Relaxed structures from a DFT study of these cases:
- an O vacancy with added Cl near the interface of amorphous SiO2 on amorphous InGaZnO4 (model 2)
- an O vacancy near the interface of amorphous SiO2 on amorphous InGaZnO4 (model 2)

They can include metastable forms and reference structures, such as a clean host or a free molecule. Learned potentials proposed many of the starting structures, and made any amorphous part.

A periodic cell (ClGa20In20O149Si35Zn20, charge +1), relaxed in r2SCAN:
245
Lattice="11 0 0 0 11 0 0 0 26.7144" pbc="T T T"
In 10.972 9.019 0.038
In 8.425 5.826 0.136
O 3.484 9.027 0.139
O 6.99 1.476 0.2
Zn 9.025 1.156 0.253
Zn 10.726 3.508 0.623
O 7.237 3.995 0.59
O 6.707 6.937 0.74
O 6.78 9.509 0.9
Zn 5.897 0.209 1.043
O 9.736 10.524 0.981
Ga 2.521 10.497 1.108
Zn 2.632 7.541 1.242
O 9.689 7.766 1.238
O 3.945 6.232 1.685
O 4.206 0.025 1.794
O 9.538 2.401 1.795
Zn 2.349 2.527 1.753
O 1.406 9.155 1.807
O 1.021 4.055 2.018
O 9.092 5.321 2.123
O 1.606 0.829 2.154
In 8.47 9.219 2.253
Zn 10.687 6.572 2.366
Zn 10.554 0.709 2.456
In 7.895 3.433 2.61
In 5.712 6.648 2.585
O 1.471 6.824 2.941
O 3.535 3.32 2.97
In 2.829 5.235 3.191
O 6.59 1.988 3.353
O 7.459 7.64 3.45
Ga 4.542 10.252 3.469
O 8.928 10.805 3.531
Ga 1.607 8.583 3.642
O 6.747 5.068 3.653
O 3.51 8.747 3.705
O 6.347 10.186 3.749
In 0.052 3.604 3.798
Ga 8.48 5.986 3.855
Zn 4.812 2.39 4.032
Zn 1.902 0.823 4.275
O 0.15 1.632 4.252
Ga 7.348 0.658 4.425
O 9.14 4.071 4.418
O 4.427 6.255 4.415
O 10.05 6.756 4.434
O 3.843 0.624 4.489
O 0.897 10.009 4.619
O 1.53 4.639 5.077
Zn 6.869 8.678 5.11
Zn 10.069 0.09 5.152
Ga 5.718 5.146 5.337
Ga 3.701 7.712 5.453
O 1.775 7.776 5.546
O 8.614 1.341 5.642
O 4.557 3.642 5.604
O 5.012 9.014 5.957
Ga 2.752 3.614 6.131
In 0.234 6.337 6.121
O 6.64 6.737 6.131
O 8.288 9.571 6.1
O 6.156 0.968 6.23
O 2.348 1.796 6.285
In 9.014 3.243 6.415
O 7.027 4.23 6.418
In 4.283 0.079 6.509
Ga 1.071 9.479 6.465
O 10.966 10.969 6.936
O 3.962 6.673 7.033
O 9.538 5.313 7.131
Zn 7.836 0.388 7.282
Zn 6.124 2.692 7.262
Ga 7.718 5.796 7.335
O 2.673 9.885 7.26
Ga 0.873 1.483 7.414
O 10.866 3.016 7.418
O 10.852 8.319 7.45
Zn 5.55 7.756 7.485
Ga 9.033 8.839 7.574
O 2.784 4.11 7.893
O 8.024 2.27 8.13
O 1.054 6.102 8.188
Ga 2.955 5.943 8.358
O 8.191 7.408 8.373
O 4.399 0.626 8.583
Zn 10.968 4.517 8.645
O 8.358 10.13 8.782
Zn 3.316 2.504 8.867
O 5.385 3.071 9.003
O 1.641 1.436 9.094
O 7.17 5.251 9.085
O 5.401 8.741 9.053
Ga 0.645 7.815 9.23
In 3.522 9.719 9.165
O 2.559 7.757 9.56
Ga 8.585 2.712 9.802
O 4.128 5.741 9.824
Ga 8.699 6.18 9.825
Ga 5.628 4.649 9.925
O 0.49 9.573 10.04
Zn 9.833 10.58 9.995
O 9.483 4.392 10.147
O 9.933 1.513 10.193
O 10.323 7.061 10.259
In 7.034 8.956 10.275
In 5.261 1.346 10.413
Ga 0.67 2.005 10.52
O 3.674 2.642 10.853
O 1.033 3.815 10.859
O 7.336 2.178 11.094
Ga 3.672 7.097 11.119
O 3.48 10.606 11.052
O 7.87 7.132 11.194
O 6.095 10.631 11.306
O 8.732 9.747 11.515
Ga 2.737 3.926 11.661
In 1.56 10.126 11.74
O 5.87 4.755 11.767
Zn 10.58 4.704 11.897
O 5.283 7.868 11.852
O 0.893 1.107 12.101
O 2.945 5.71 12.241
In 9.642 7.956 12.251
O 2.7 8.286 12.296
In 7.664 0.426 12.39
Zn 6.889 3.396 12.669
In 4.414 9.668 12.719
In 6.659 6.433 12.771
O 10.755 6.308 12.887
Zn 1.437 7.081 13.153
O 0.29 9.068 13.318
O 2.602 3.441 13.444
O 6.202 1.814 13.475
O 10.314 3.463 13.597
O 8.038 4.739 13.564
O 2.426 10.51 13.807
O 8.939 0.715 13.887
In 0.945 2.123 13.874
O 8.136 7.591 13.853
O 5.584 10.45 14.209
In 3.441 5.132 14.251
O 5.234 6.302 14.426
Si 1.121 9.881 14.487
Si 9.158 4.092 14.568
Si 5.619 0.975 14.74
O 0.151 0.094 15.005
O 4.157 1.536 15.187
O 2.165 6.534 15.158
Si 9.512 10.981 15.165
Si 8.152 8.114 15.378
O 8.992 9.478 15.383
O 8.308 3.042 15.474
O 1.638 2.499 15.725
O 9.871 5.015 15.739
Si 5.276 7.286 15.74
O 4.006 8.296 15.75
O 1.407 8.959 15.787
O 6.594 8.174 15.854
O 6.581 1.157 16.053
Si 3.177 2.43 16.077
O 3.921 3.992 16.112
Si 2.487 7.818 16.093
O 9.173 0.776 16.525
Si 7.972 1.851 16.507
O 8.834 7.214 16.532
O 5.052 6.256 16.981
Si 9.416 5.823 17.054
Si 4.675 4.743 17.388
O 3.192 1.973 17.621
O 2.437 7.628 17.729
O 5.979 3.958 17.833
O 7.957 2.402 18.031
O 8.36 5.037 18
O 10.615 6.203 18.14
O 0.79 0.736 18.335
Si 7.429 3.826 18.543
O 3.642 4.765 18.613
Si 2.017 1.784 18.698
O 1.333 3.172 19.185
Si 2.897 8.028 19.196
O 9.933 9.693 19.206
Si 10.906 0 19.495
O 3.242 9.537 19.551
Si 10.576 6.347 19.733
O 2.903 1.174 19.919
O 3.868 6.998 19.905
Si 3.789 5.378 20.103
O 7.356 3.876 20.151
O 9.975 1.078 20.282
O 9.49 7.355 20.352
O 10.91 4.975 20.487
Cl 1.195 7.622 20.482
Si 9.226 8.979 20.531
O 1.053 10.483 20.542
Si 2.64 10.723 20.541
Si 1.185 3.926 20.605
O 5.151 5.053 20.821
O 2.487 4.859 20.9
O 7.647 9.088 20.889
Si 6.475 4.37 21.424
Si 9.422 0.553 21.728
O 9.836 9.926 21.748
O 7.801 0.543 21.808
O 1.033 2.815 21.755
O 3.212 10.682 22.012
Si 7.22 10.046 22.174
O 5.938 3.123 22.291
O 7.272 5.447 22.294
O 5.627 9.921 22.277
O 10.075 1.464 22.876
Si 4.418 10.636 23.075
Si 0.476 2.234 23.166
O 8.737 7.423 23.323
O 9.589 5.021 23.39
Si 8.217 5.891 23.542
O 4.965 1.062 23.575
O 7.852 9.771 23.643
Si 5.365 2.615 23.699
O 1.395 1.212 24.031
O 3.99 3.36 24.2
O 0.426 3.473 24.171
O 0.925 5.985 24.27
O 3.832 9.845 24.331
Si 8.842 8.681 24.351
Si 10.746 4.886 24.491
O 6.514 2.885 24.811
O 3.204 7.308 24.804
O 10.3 9.142 24.792
O 7.563 5.671 24.968
Si 2.034 6.349 25.397
O 5.559 8.331 25.447
Si 3.971 8.627 25.376
Si 1.208 1.258 25.664
Si 3.47 3.512 25.732
O 8.125 8.248 25.76
O 2.729 4.933 25.913
O 10.216 4.887 26.04
O 10.788 1.835 26.186
O 2.393 2.341 26.247
O 1.519 10.791 26.257
Si 6.383 2.942 26.433
Si 6.717 8.28 26.544
O 1.276 7.132 26.589
O 4.765 3.185 26.693

A periodic cell (ClGa20In20O149Si35Zn20, net moment 1 μB), relaxed in r2SCAN:
245
Lattice="11 0 0 0 11 0 0 0 26.7144" pbc="T T T"
In 0.011 9.004 0.01
In 8.479 5.805 0.127
O 3.508 9.011 0.096
Zn 9.061 1.136 0.236
O 7.029 1.452 0.205
Zn 10.773 3.476 0.607
O 7.262 3.985 0.588
O 6.755 6.919 0.72
O 6.831 9.491 0.879
O 9.782 10.507 0.964
Zn 5.944 0.185 1.062
Ga 2.555 10.486 1.08
Zn 2.662 7.53 1.221
O 9.73 7.747 1.204
O 3.99 6.238 1.68
O 9.565 2.388 1.762
Zn 2.379 2.52 1.771
O 1.444 9.142 1.781
O 4.239 10.997 1.777
O 1.055 4.042 1.999
O 1.644 0.816 2.125
O 9.133 5.313 2.111
In 8.522 9.214 2.241
Zn 10.592 0.714 2.439
Zn 10.727 6.571 2.358
In 7.942 3.432 2.606
In 5.755 6.662 2.577
O 1.513 6.827 2.926
O 3.581 3.326 2.96
In 2.878 5.244 3.19
O 6.629 1.991 3.336
O 7.505 7.648 3.434
Ga 4.574 10.25 3.468
O 8.965 10.819 3.51
Ga 1.647 8.586 3.631
O 6.785 5.082 3.651
O 3.546 8.745 3.697
O 6.385 10.195 3.731
In 0.102 3.628 3.808
Ga 8.523 5.992 3.848
Zn 4.857 2.395 4.03
O 0.187 1.643 4.215
Zn 1.942 0.831 4.271
Ga 7.39 0.667 4.416
O 9.177 4.09 4.411
O 4.461 6.267 4.43
O 10.094 6.77 4.42
O 3.887 0.629 4.481
O 0.937 10.02 4.603
Zn 10.101 0.112 5.135
O 1.584 4.668 5.058
Zn 6.909 8.687 5.101
Ga 5.764 5.169 5.335
Ga 3.735 7.722 5.465
O 1.815 7.793 5.544
O 8.654 1.382 5.626
O 4.614 3.651 5.598
O 5.043 9.035 5.943
Ga 2.801 3.63 6.098
In 0.266 6.365 6.133
O 6.666 6.787 6.138
O 8.339 9.595 6.06
O 6.194 0.997 6.228
O 2.368 1.822 6.229
In 9.044 3.297 6.417
O 7.058 4.281 6.439
In 4.331 0.089 6.513
Ga 1.116 9.51 6.457
O 0.006 0.008 6.913
O 3.995 6.714 7.083
O 9.553 5.38 7.161
Zn 7.88 0.453 7.268
Zn 6.147 2.729 7.273
O 2.714 9.906 7.264
Ga 0.9 1.54 7.372
O 10.913 3.091 7.393
Ga 7.734 5.859 7.354
Zn 5.571 7.82 7.502
O 10.901 8.359 7.456
Ga 9.09 8.888 7.541
O 2.834 4.122 7.859
O 8.046 2.339 8.117
O 1.101 6.158 8.225
Ga 2.981 5.93 8.371
O 8.209 7.502 8.4
O 4.435 0.672 8.591
Zn 0.012 4.564 8.686
O 8.445 10.212 8.735
Zn 3.38 2.527 8.842
O 1.693 1.481 9.034
O 5.446 3.098 9.043
O 7.135 5.372 9.105
O 5.421 8.828 9.059
In 3.514 9.799 9.199
Ga 0.683 7.875 9.261
O 2.603 7.83 9.641
Ga 8.615 2.773 9.79
Ga 5.626 4.694 9.941
O 4.01 5.655 9.939
Ga 8.71 6.246 9.852
Zn 9.96 10.657 9.925
O 0.609 9.647 10.044
O 9.996 1.596 10.069
O 9.474 4.467 10.164
In 7.146 9.034 10.165
O 10.334 7.146 10.279
Ga 0.724 2.117 10.431
In 5.245 1.369 10.478
O 1.062 3.949 10.742
O 3.652 2.702 10.838
O 7.423 2.204 11.121
O 3.528 10.724 11.103
Ga 3.594 7.19 11.173
O 7.868 7.204 11.221
O 6.177 10.633 11.316
O 8.846 9.83 11.44
Ga 2.792 4.122 11.539
O 5.886 4.779 11.792
O 5.243 7.843 11.835
In 1.585 10.244 11.825
Zn 10.64 4.763 11.912
O 0.842 1.198 11.987
O 2.833 5.877 12.287
In 9.626 8.018 12.27
In 7.795 0.468 12.352
O 2.717 8.488 12.45
In 4.588 9.696 12.63
Zn 6.884 3.403 12.68
In 6.609 6.474 12.776
O 10.743 6.373 12.926
O 2.645 3.56 13.317
Zn 1.395 7.245 13.251
O 6.215 1.77 13.409
O 0.219 9.153 13.36
O 10.392 3.375 13.498
O 8.053 4.62 13.693
In 1.18 2.095 13.803
O 8.05 7.618 13.876
O 1.991 10.979 13.977
O 8.284 10.944 14.213
In 3.326 5.214 14.295
O 5.32 10.508 14.331
Si 9.233 3.874 14.524
O 5.144 6.379 14.465
Si 0.848 10.042 14.601
Si 5.515 1.057 14.695
O 4.065 1.742 14.992
O 10.731 0.052 15.204
O 2.064 6.63 15.214
O 8.559 2.65 15.36
Si 8.025 7.926 15.454
Si 9.184 10.63 15.466
O 1.66 2.785 15.667
O 9.941 4.71 15.788
Si 5.131 7.386 15.765
O 3.887 8.414 15.764
O 1.321 9.073 15.803
O 9.098 9.053 15.84
O 6.492 8.215 15.903
Si 3.179 2.544 16.047
O 6.347 1.414 16.078
O 4.002 4.049 16.181
Si 2.381 7.928 16.156
O 8.425 6.69 16.437
Si 7.855 1.778 16.522
O 8.705 0.438 16.783
Si 9.533 5.693 16.95
O 4.814 6.403 17.029
Si 4.81 4.841 17.385
O 3.177 1.844 17.49
O 6.368 4.45 17.553
O 2.302 7.729 17.773
O 10.698 6.281 17.934
O 7.961 2.538 17.97
O 0.816 0.586 18.262
O 8.807 5.03 18.435
Si 2.035 1.653 18.601
Si 7.497 3.932 18.576
O 4.052 4.496 18.752
O 1.332 3.047 19.052
O 10.006 9.538 19.16
Si 2.75 7.966 19.296
Si 10.078 5.929 19.414
Si 10.948 10.868 19.448
O 3.286 9.447 19.626
O 2.947 1.092 19.817
O 3.821 6.873 19.761
O 7.125 3.946 20.117
Si 3.793 5.305 20.137
O 9.971 0.943 20.187
O 9.418 7.172 20.185
O 10.803 4.792 20.271
Si 1.128 3.817 20.458
Si 9.266 8.812 20.458
Si 2.684 10.675 20.528
Cl 1.211 7.57 20.601
O 1.086 10.479 20.55
O 2.405 4.766 20.746
O 7.684 8.952 20.838
O 4.996 5.115 21.157
Si 6.382 4.39 21.509
Si 9.454 0.415 21.645
O 0.991 2.737 21.647
O 7.831 0.428 21.709
O 9.86 9.785 21.676
O 3.272 10.777 21.996
Si 7.247 9.941 22.1
O 5.651 9.847 22.211
O 5.993 3.053 22.307
O 7.311 5.417 22.293
O 10.104 1.337 22.79
Si 4.474 10.589 23.041
Si 0.483 2.153 23.081
O 8.797 7.386 23.298
O 9.629 4.988 23.352
Si 8.269 5.862 23.534
O 5.088 0.968 23.61
O 7.874 9.711 23.581
Si 5.426 2.536 23.719
O 1.409 1.162 23.979
O 0.425 3.402 24.074
O 4.037 3.269 24.188
O 0.98 5.909 24.25
Si 8.88 8.656 24.317
O 3.855 9.765 24.259
Si 10.788 4.822 24.45
O 6.567 2.861 24.821
O 3.257 7.247 24.795
O 10.33 9.136 24.761
O 7.617 5.647 24.958
Si 4.006 8.585 25.346
Si 2.078 6.294 25.382
O 5.598 8.313 25.432
Si 1.23 1.224 25.616
Si 3.507 3.451 25.716
O 8.161 8.231 25.724
O 2.78 4.879 25.893
O 10.253 4.825 25.996
O 10.815 1.808 26.143
O 2.418 2.293 26.204
O 1.544 10.761 26.222
Si 6.421 2.916 26.444
Si 6.762 8.262 26.526
O 1.315 7.088 26.562
O 4.796 3.135 26.686

A periodic cell (ClGa20In20O149Si35Zn20, charge +1), relaxed in HSE06:
245
Lattice="11 0 0 0 11 0 0 0 26.7144" pbc="T T T"
In 10.987 9.033 0.047
In 8.38 5.73 0.095
O 3.504 9.047 0.112
Zn 9.021 1.15 0.221
O 6.964 1.434 0.175
Zn 10.72 3.507 0.627
O 7.225 3.942 0.582
O 6.735 6.9 0.733
O 6.812 9.463 0.902
Zn 5.885 0.132 0.981
O 9.753 10.542 0.971
Ga 2.534 10.521 1.104
Zn 2.665 7.564 1.23
O 9.748 7.826 1.287
O 3.983 6.27 1.711
O 4.22 0.01 1.798
O 9.507 2.394 1.753
Zn 2.343 2.568 1.758
O 1.445 9.171 1.803
O 0.994 4.067 2.031
O 1.63 0.854 2.147
O 9.08 5.332 2.083
Zn 10.719 6.564 2.342
In 8.51 9.232 2.252
Zn 10.561 0.745 2.434
In 7.917 3.433 2.616
In 5.75 6.66 2.591
O 1.504 6.84 2.941
O 3.523 3.358 2.986
In 2.871 5.278 3.209
O 6.608 2.028 3.39
O 7.478 7.654 3.447
Ga 4.551 10.276 3.486
O 8.934 10.814 3.525
Ga 1.633 8.599 3.639
O 6.773 5.088 3.655
O 3.525 8.773 3.731
In 0.097 3.634 3.842
Ga 8.504 5.997 3.82
O 6.351 10.207 3.768
Zn 4.814 2.417 4.038
O 0.16 1.655 4.225
Zn 1.91 0.832 4.273
Ga 7.364 0.671 4.415
O 9.165 4.067 4.39
O 4.453 6.283 4.425
O 10.08 6.727 4.414
O 3.856 0.642 4.51
O 0.917 10.02 4.617
Zn 10.087 0.117 5.143
O 1.552 4.67 5.089
Zn 6.883 8.696 5.114
Ga 5.744 5.167 5.337
Ga 3.715 7.735 5.463
O 1.785 7.799 5.548
O 8.616 1.349 5.639
O 4.572 3.683 5.601
O 5.027 9.03 5.973
Ga 2.776 3.647 6.143
In 0.251 6.372 6.113
O 6.642 6.741 6.147
O 8.302 9.579 6.111
O 6.16 0.983 6.262
O 2.349 1.841 6.28
In 9.009 3.251 6.391
O 7.05 4.241 6.418
In 4.306 0.085 6.526
Ga 1.095 9.506 6.467
O -0.001 -0.001 6.919
O 3.95 6.71 7.047
O 9.549 5.332 7.095
Zn 7.847 0.396 7.28
Zn 6.15 2.709 7.281
Ga 7.735 5.807 7.334
O 2.695 9.905 7.272
Ga 0.882 1.521 7.407
O 10.854 3.035 7.384
Zn 5.55 7.765 7.497
O 10.87 8.351 7.454
Ga 9.049 8.849 7.579
O 2.807 4.141 7.9
O 8.046 2.287 8.133
O 1.05 6.122 8.181
Ga 2.952 5.971 8.371
O 8.216 7.411 8.361
O 4.399 0.638 8.603
Zn 10.915 4.557 8.588
O 8.371 10.132 8.789
Zn 3.316 2.536 8.89
O 5.401 3.092 9.02
O 1.63 1.493 9.092
O 7.169 5.283 9.083
O 5.417 8.759 9.066
Ga 0.643 7.834 9.237
In 3.541 9.723 9.174
O 2.554 7.767 9.569
Ga 8.599 2.72 9.807
O 4.133 5.766 9.833
Ga 8.689 6.208 9.833
Ga 5.634 4.678 9.929
Zn 9.832 10.592 10.015
O 9.485 4.412 10.133
O 0.487 9.584 10.061
O 9.941 1.526 10.208
O 10.309 7.092 10.258
In 7.041 8.994 10.277
In 5.281 1.372 10.404
Ga 0.674 2.01 10.543
O 3.703 2.658 10.872
O 1.042 3.798 10.931
O 7.351 2.185 11.102
Ga 3.658 7.096 11.141
O 3.464 10.579 11.059
O 7.854 7.164 11.195
O 6.092 10.659 11.295
O 8.718 9.759 11.525
Ga 2.746 3.913 11.701
O 5.904 4.778 11.766
In 1.554 10.12 11.755
Zn 10.578 4.706 11.908
O 5.26 7.873 11.88
O 0.904 1.104 12.118
O 2.96 5.698 12.263
In 9.626 7.968 12.255
O 2.682 8.278 12.306
In 7.648 0.435 12.399
Zn 6.895 3.407 12.679
In 4.397 9.666 12.719
In 6.647 6.455 12.774
O 10.737 6.326 12.871
Zn 1.419 7.084 13.177
O 0.28 9.066 13.324
O 6.208 1.817 13.482
O 2.621 3.444 13.483
O 10.316 3.446 13.61
O 8.042 4.723 13.602
O 2.409 10.502 13.813
O 8.89 0.646 13.922
In 0.956 2.13 13.881
O 8.12 7.591 13.858
O 5.558 10.46 14.193
In 3.442 5.142 14.272
O 5.235 6.298 14.442
Si 1.106 9.878 14.492
Si 9.164 4.067 14.588
Si 5.615 0.976 14.738
O 0.13 0.08 15.013
O 4.164 1.549 15.191
O 2.165 6.54 15.157
Si 9.499 10.937 15.192
Si 8.143 8.086 15.391
O 9.02 9.423 15.425
O 8.337 3.006 15.498
O 1.643 2.475 15.731
O 9.89 4.985 15.752
Si 5.272 7.285 15.751
O 4.003 8.293 15.756
O 1.405 8.956 15.787
O 6.587 8.174 15.862
O 6.576 1.14 16.05
Si 3.18 2.43 16.081
O 3.909 3.997 16.126
Si 2.486 7.821 16.094
Si 7.968 1.816 16.516
O 8.787 7.149 16.533
O 9.152 0.727 16.55
O 5.036 6.259 16.99
Si 9.428 5.791 17.061
Si 4.69 4.739 17.388
O 3.203 1.969 17.622
O 2.432 7.621 17.725
O 6.019 3.973 17.775
O 7.938 2.363 18.04
O 8.416 4.984 18.031
O 10.626 6.215 18.129
O 0.807 0.74 18.338
Si 7.437 3.799 18.534
O 3.697 4.735 18.641
Si 2.035 1.78 18.702
O 1.359 3.169 19.191
Si 2.906 8.02 19.183
O 9.95 9.699 19.196
O 3.256 9.527 19.527
Si 10.926 10.998 19.492
Si 10.597 6.353 19.72
O 2.921 1.161 19.916
O 3.88 6.994 19.887
O 7.318 3.856 20.133
Si 3.808 5.381 20.115
O 9.998 1.075 20.278
O 9.52 7.364 20.342
O 10.93 4.981 20.467
Cl 1.218 7.612 20.475
Si 9.251 8.984 20.518
O 1.073 10.468 20.527
Si 2.66 10.706 20.523
Si 1.201 3.934 20.601
O 2.497 4.869 20.897
O 5.152 5.082 20.87
O 7.675 9.09 20.878
Si 6.48 4.37 21.421
Si 9.446 0.551 21.721
O 9.858 9.928 21.735
O 7.829 0.537 21.808
O 1.042 2.833 21.756
O 3.238 10.644 21.988
Si 7.255 10.039 22.168
O 5.951 3.128 22.292
O 7.316 5.438 22.259
O 5.665 9.919 22.263
O 10.094 1.467 22.865
Si 4.445 10.623 23.048
Si 0.487 2.243 23.161
O 8.758 7.412 23.32
O 9.612 5.023 23.385
O 4.962 1.06 23.539
Si 8.236 5.881 23.519
O 7.882 9.755 23.636
Si 5.365 2.606 23.686
O 1.404 1.222 24.024
O 3.997 3.353 24.188
O 0.434 3.477 24.168
O 0.94 5.984 24.276
O 3.882 9.832 24.31
Si 8.863 8.663 24.351
Si 10.76 4.89 24.49
O 6.507 2.856 24.805
O 3.22 7.314 24.787
O 10.313 9.125 24.806
O 7.555 5.645 24.926
Si 2.055 6.356 25.39
Si 3.996 8.622 25.363
O 5.578 8.306 25.46
Si 1.216 1.275 25.656
Si 3.477 3.515 25.714
O 8.145 8.213 25.75
O 2.763 4.946 25.898
O 10.213 4.888 26.03
O 10.796 1.843 26.171
O 2.389 2.365 26.235
O 1.537 10.815 26.253
Si 6.367 2.898 26.423
Si 6.747 8.242 26.542
O 1.309 7.138 26.583
O 4.759 3.169 26.679

A periodic cell (ClGa20In20O149Si35Zn20, charge +1), relaxed in HSE06:
245
Lattice="11 0 0 0 11 0 0 0 26.7144" pbc="T T T"
In 0.007 9.023 0.023
In 8.406 5.685 0.074
O 3.517 9.025 0.083
Zn 9.041 1.136 0.209
O 6.987 1.404 0.191
Zn 10.756 3.475 0.605
O 7.235 3.92 0.59
O 6.775 6.865 0.725
Zn 5.897 0.083 0.95
O 6.838 9.425 0.887
O 9.778 10.532 0.963
Ga 2.553 10.504 1.08
Zn 2.68 7.548 1.205
O 9.782 7.823 1.279
O 9.532 2.387 1.74
O 4.013 6.272 1.713
Zn 2.368 2.56 1.753
O 1.47 9.155 1.788
O 4.24 10.984 1.782
O 1.019 4.059 2.011
O 1.66 0.842 2.129
O 9.11 5.327 2.072
In 8.542 9.228 2.239
Zn 10.755 6.558 2.319
Zn 10.594 0.742 2.414
In 7.951 3.433 2.614
In 5.782 6.664 2.582
O 1.531 6.837 2.937
O 3.528 3.35 3.006
In 2.901 5.283 3.207
O 6.638 2.042 3.396
O 7.506 7.66 3.437
Ga 4.574 10.276 3.481
O 8.96 10.82 3.512
Ga 1.659 8.6 3.627
O 6.803 5.1 3.658
O 3.548 8.774 3.734
In 0.127 3.641 3.829
Ga 8.538 6.007 3.807
O 6.375 10.214 3.764
Zn 4.845 2.419 4.042
O 0.185 1.66 4.201
Zn 1.941 0.84 4.261
Ga 7.403 0.675 4.394
O 9.198 4.083 4.389
O 4.474 6.289 4.438
O 10.108 6.737 4.412
O 3.889 0.643 4.508
O 0.947 10.025 4.607
Zn 10.11 0.134 5.127
O 1.574 4.69 5.078
Zn 6.908 8.702 5.107
Ga 5.778 5.186 5.335
Ga 3.735 7.742 5.47
O 8.64 1.378 5.627
O 4.612 3.693 5.601
O 1.807 7.808 5.554
O 5.045 9.045 5.968
Ga 2.806 3.659 6.105
In 0.27 6.39 6.122
O 8.335 9.596 6.082
O 2.354 1.864 6.229
O 6.654 6.78 6.156
O 6.177 1.009 6.279
In 9.027 3.293 6.392
O 7.074 4.283 6.433
In 4.342 0.086 6.529
Ga 1.125 9.53 6.46
O 0.024 0.028 6.901
O 9.561 5.391 7.126
O 3.964 6.748 7.087
Zn 7.873 0.446 7.264
Zn 6.163 2.742 7.288
Ga 7.743 5.858 7.349
O 2.719 9.927 7.281
Ga 0.895 1.568 7.365
O 10.879 3.096 7.374
Zn 5.557 7.815 7.512
O 10.903 8.384 7.465
Ga 9.088 8.887 7.553
O 2.84 4.147 7.863
O 8.056 2.343 8.121
O 1.084 6.168 8.216
Ga 2.967 5.951 8.372
O 8.214 7.489 8.383
O 4.412 0.679 8.616
Zn 10.942 4.595 8.633
O 8.432 10.197 8.749
Zn 3.354 2.554 8.865
O 1.662 1.533 9.037
O 5.445 3.113 9.05
O 7.131 5.377 9.094
O 5.426 8.84 9.065
In 3.525 9.793 9.205
Ga 0.66 7.887 9.267
O 2.572 7.846 9.65
Ga 8.603 2.771 9.797
Ga 5.617 4.716 9.938
O 4.042 5.721 9.907
Ga 8.684 6.258 9.854
Zn 9.919 10.66 9.963
O 9.973 1.597 10.113
O 9.46 4.47 10.147
O 0.559 9.643 10.075
In 7.127 9.059 10.174
O 10.301 7.161 10.267
In 5.254 1.397 10.454
Ga 0.698 2.111 10.455
O 1.052 3.92 10.808
O 3.688 2.73 10.852
O 7.401 2.192 11.119
O 3.483 10.686 11.1
Ga 3.568 7.174 11.18
O 7.835 7.231 11.206
O 6.131 10.661 11.294
O 8.781 9.831 11.46
Ga 2.757 4.066 11.61
O 5.921 4.799 11.778
O 5.206 7.861 11.845
In 1.556 10.221 11.832
Zn 10.617 4.738 11.942
O 0.866 1.189 12
O 2.859 5.831 12.296
In 9.597 8.017 12.265
In 7.721 0.46 12.374
O 2.686 8.458 12.445
In 4.534 9.696 12.627
Zn 6.885 3.411 12.692
In 6.57 6.504 12.759
O 10.723 6.384 12.891
Zn 1.376 7.222 13.271
O 0.188 9.143 13.343
O 6.192 1.781 13.415
O 2.639 3.532 13.378
O 10.402 3.349 13.522
O 8.08 4.589 13.687
In 1.167 2.057 13.833
O 8.023 7.598 13.861
O 1.974 10.936 13.968
O 8.306 10.982 14.2
In 3.329 5.19 14.322
O 5.335 10.503 14.283
Si 9.238 3.848 14.542
O 5.135 6.35 14.455
Si 0.828 10.008 14.594
Si 5.509 1.043 14.696
O 4.056 1.698 15.014
O 10.729 0.022 15.209
O 2.067 6.603 15.199
O 8.551 2.637 15.377
Si 8.011 7.903 15.442
Si 9.175 10.625 15.46
O 1.652 2.713 15.691
O 3.881 8.383 15.744
O 9.94 4.693 15.793
Si 5.12 7.353 15.76
O 1.306 9.023 15.773
O 9.068 9.046 15.8
O 6.479 8.177 15.893
O 6.348 1.383 16.07
Si 3.172 2.503 16.069
Si 2.378 7.899 16.147
O 3.986 4.016 16.183
O 8.434 6.676 16.416
Si 7.848 1.758 16.53
O 8.698 0.419 16.781
Si 9.524 5.675 16.951
O 4.791 6.365 17.007
Si 4.802 4.809 17.386
O 3.185 1.822 17.517
O 6.361 4.432 17.539
O 2.299 7.707 17.756
O 10.688 6.267 17.928
O 7.941 2.519 17.973
O 0.823 0.567 18.273
O 8.799 5.017 18.425
Si 2.039 1.628 18.623
Si 7.487 3.919 18.568
O 4.056 4.474 18.756
O 1.337 3.021 19.066
O 10.001 9.527 19.156
Si 2.749 7.944 19.279
Si 10.078 5.919 19.41
Si 10.951 10.846 19.453
O 3.282 9.423 19.6
O 3.821 6.853 19.736
O 2.946 1.061 19.837
O 7.107 3.942 20.103
Si 3.789 5.293 20.133
O 9.982 0.923 20.192
O 9.422 7.162 20.178
O 10.802 4.779 20.256
Si 1.127 3.809 20.457
Si 9.269 8.799 20.451
O 1.087 10.439 20.545
Si 2.683 10.633 20.522
Cl 1.213 7.543 20.576
O 2.401 4.76 20.738
O 7.692 8.937 20.837
O 4.987 5.114 21.158
Si 6.378 4.397 21.494
Si 9.465 0.396 21.646
O 7.846 0.408 21.72
O 0.986 2.747 21.658
O 9.863 9.766 21.672
O 3.267 10.7 21.992
Si 7.265 9.921 22.101
O 5.671 9.835 22.205
O 6.005 3.071 22.312
O 7.32 5.432 22.251
O 10.113 1.319 22.789
Si 4.486 10.571 23.02
Si 0.476 2.152 23.081
O 9.616 4.973 23.35
O 8.813 7.366 23.308
Si 8.259 5.851 23.508
O 5.066 0.974 23.557
O 7.879 9.681 23.587
Si 5.413 2.531 23.699
O 1.408 1.172 23.986
O 0.404 3.395 24.081
O 4.03 3.265 24.181
O 0.964 5.9 24.264
Si 8.886 8.632 24.324
O 3.912 9.768 24.271
Si 10.771 4.815 24.445
O 6.541 2.823 24.823
O 3.236 7.261 24.784
O 10.322 9.125 24.789
O 7.574 5.616 24.912
Si 4.015 8.575 25.341
Si 2.071 6.299 25.377
O 5.595 8.255 25.459
Si 1.223 1.24 25.616
Si 3.499 3.458 25.698
O 8.17 8.181 25.727
O 2.795 4.894 25.882
O 10.223 4.82 25.988
O 10.81 1.813 26.147
O 2.399 2.321 26.207
O 1.543 10.784 26.233
Si 6.385 2.864 26.438
Si 6.776 8.203 26.526
O 1.323 7.085 26.57
O 4.772 3.119 26.683
